Relaxed structures: Fm-3m Rh2P(111) on P63/mmc Ti2GaN(0001)

4 cells of Rh2P(111) on 7 of Ti2GaN(0001), with [1-10] along [5-4-10]; the film is strained by +1.8% and +1.8% in the plane and −2.0% along its normal. The learned potential PET-MAD placed the film on the substrate, for up to three pairs of terminations. DFT then relaxed up to 6 Å on each side of the interface, with the rest of the substrate held and the rest of the film rigid, and the same atoms of each slab alone.

The interface (14 Ga, 14 N, 16 P, 32 Rh and 28 Ti atoms), relaxed in r2SCAN+rVV10:
104
Lattice="-1.4965 7.7761 0 -5.9861 -5.1841 0 0 0 38.4" pbc="T T F"
Ga -5.989 -3.457 7.379
Ga -4.492 -0.865 7.379
Ga -1.499 -0.865 7.379
Ga -5.989 1.727 7.379
Ga -2.996 1.727 7.379
Ga -4.492 4.319 7.379
Ga -1.499 4.319 7.379
Ti -5.99 -1.728 9.536
Ti -2.997 -1.728 9.536
Ti -4.493 0.864 9.536
Ti -1.5 0.864 9.536
Ti -5.99 3.456 9.536
Ti -2.997 3.456 9.536
Ti -1.5 6.048 9.536
N -4.494 -2.591 10.689
N -5.991 0.001 10.689
N -2.998 0.001 10.689
N -0.005 0.001 10.689
N -4.494 2.593 10.689
N -1.501 2.593 10.689
N -2.998 5.186 10.689
Ti -5.991 -3.455 11.845
Ti -4.495 -0.863 11.845
Ti -1.502 -0.863 11.845
Ti -5.991 1.729 11.845
Ti -2.998 1.729 11.845
Ti -4.495 4.321 11.845
Ti -1.502 4.321 11.845
Ga -5.986 -1.728 13.979
Ga -2.993 -1.728 13.979
Ga -4.49 0.864 13.979
Ga -1.497 0.864 13.979
Ga -5.986 3.456 13.979
Ga -2.993 3.456 13.979
Ga -1.496 6.048 13.979
Ti -5.985 -3.474 16.113
Ti -1.495 -0.854 16.142
Ti -4.469 -0.841 16.11
Ti -1.518 4.341 16.111
Ti -5.991 1.745 16.152
Ti -3.001 1.729 16.15
Ti -4.478 4.324 16.153
N -4.46 -2.575 17.247
N -6.02 0.026 17.249
N -1.503 2.56 17.244
N -2.986 0.028 17.287
N -7.47 2.572 17.291
N -4.493 2.598 17.345
N -3.023 5.187 17.29
Ti -5.991 -1.728 18.247
Ti -2.992 -1.669 18.494
Ti -1.454 0.827 18.495
Ti -4.542 0.855 18.456
Ti -2.96 3.419 18.463
Ti -5.986 3.504 18.458
Ti -1.553 6.017 18.491
Rh -6.004 -1.733 20.479
Rh -3.066 0.893 20.46
Rh -6.692 2.203 20.461
Rh -3.744 4.686 20.46
P -1.51 -0.859 20.875
P -4.465 -3.421 21.131
P -5.297 0.449 21.122
P -2.244 2.975 21.128
Rh -3.76 -1.273 21.854
Rh -0.74 1.277 21.862
Rh -4.499 2.589 21.927
Rh -1.532 5.174 21.853
Rh -4.504 -3.445 23.446
Rh -1.511 -0.871 23.352
Rh -5.261 0.416 23.439
Rh -2.241 3.025 23.442
P -3.731 -1.294 24.201
P -0.766 1.281 24.203
P -4.504 2.59 24.225
P -1.516 5.199 24.203
Rh -5.997 -1.732 24.975
Rh -3.004 0.853 24.96
Rh -6.755 2.157 24.963
Rh -3.749 4.751 24.965
Rh -3.755 -1.308 26.538
Rh -0.762 1.284 26.538
Rh -4.504 2.58 26.538
Rh -1.511 5.172 26.538
P -6.003 -1.738 27.295
P -3.01 0.854 27.295
P -6.751 2.15 27.295
P -3.758 4.742 27.295
Rh -4.503 -3.468 28.062
Rh -1.51 -0.876 28.062
Rh -5.251 0.42 28.062
Rh -2.258 3.012 28.062
Rh -5.998 -1.744 29.611
Rh -3.005 0.848 29.611
Rh -6.746 2.145 29.611
Rh -3.753 4.737 29.611
P -4.502 -3.473 30.409
P -1.509 -0.881 30.409
P -5.25 0.415 30.409
P -2.257 3.007 30.409
Rh -3.752 -1.313 31.086
Rh -0.759 1.279 31.086
Rh -4.5 2.575 31.086
Rh -1.507 5.167 31.086

The strained slab of Fm-3m Rh2P(111) alone (16 P and 32 Rh atoms), relaxed in r2SCAN+rVV10:
48
Lattice="-1.4965 7.7761 0 -5.9861 -5.1841 0 0 0 24" pbc="T T F"
Rh -5.989 -1.707 6.677
Rh -2.996 0.885 6.677
Rh -6.738 2.181 6.677
Rh -3.745 4.773 6.677
P -4.495 -3.441 7.35
P -1.502 -0.849 7.35
P -5.243 0.447 7.35
P -2.25 3.039 7.35
Rh -3.748 -1.285 8.143
Rh -0.755 1.307 8.143
Rh -4.496 2.603 8.143
Rh -1.503 5.195 8.143
Rh -4.494 -3.44 9.694
Rh -1.501 -0.848 9.694
Rh -5.242 0.448 9.694
Rh -2.249 3.04 9.694
P -3.743 -1.273 10.455
P -0.75 1.32 10.455
P -4.492 2.616 10.455
P -1.499 5.208 10.455
Rh -5.992 -1.715 11.216
Rh -2.999 0.877 11.216
Rh -6.74 2.173 11.216
Rh -3.747 4.765 11.216
Rh -3.748 -1.287 12.785
Rh -0.755 1.305 12.785
Rh -4.497 2.601 12.785
Rh -1.503 5.193 12.785
P -5.995 -1.717 13.543
P -3.002 0.875 13.543
P -6.744 2.171 13.543
P -3.751 4.763 13.543
Rh -4.495 -3.447 14.309
Rh -1.502 -0.855 14.309
Rh -5.244 0.441 14.309
Rh -2.251 3.033 14.309
Rh -5.991 -1.723 15.859
Rh -2.998 0.869 15.859
Rh -6.739 2.166 15.859
Rh -3.746 4.758 15.859
P -4.495 -3.452 16.657
P -1.502 -0.86 16.657
P -5.243 0.436 16.657
P -2.25 3.028 16.657
Rh -3.744 -1.292 17.333
Rh -0.751 1.3 17.333
Rh -4.493 2.596 17.333
Rh -1.5 5.188 17.333
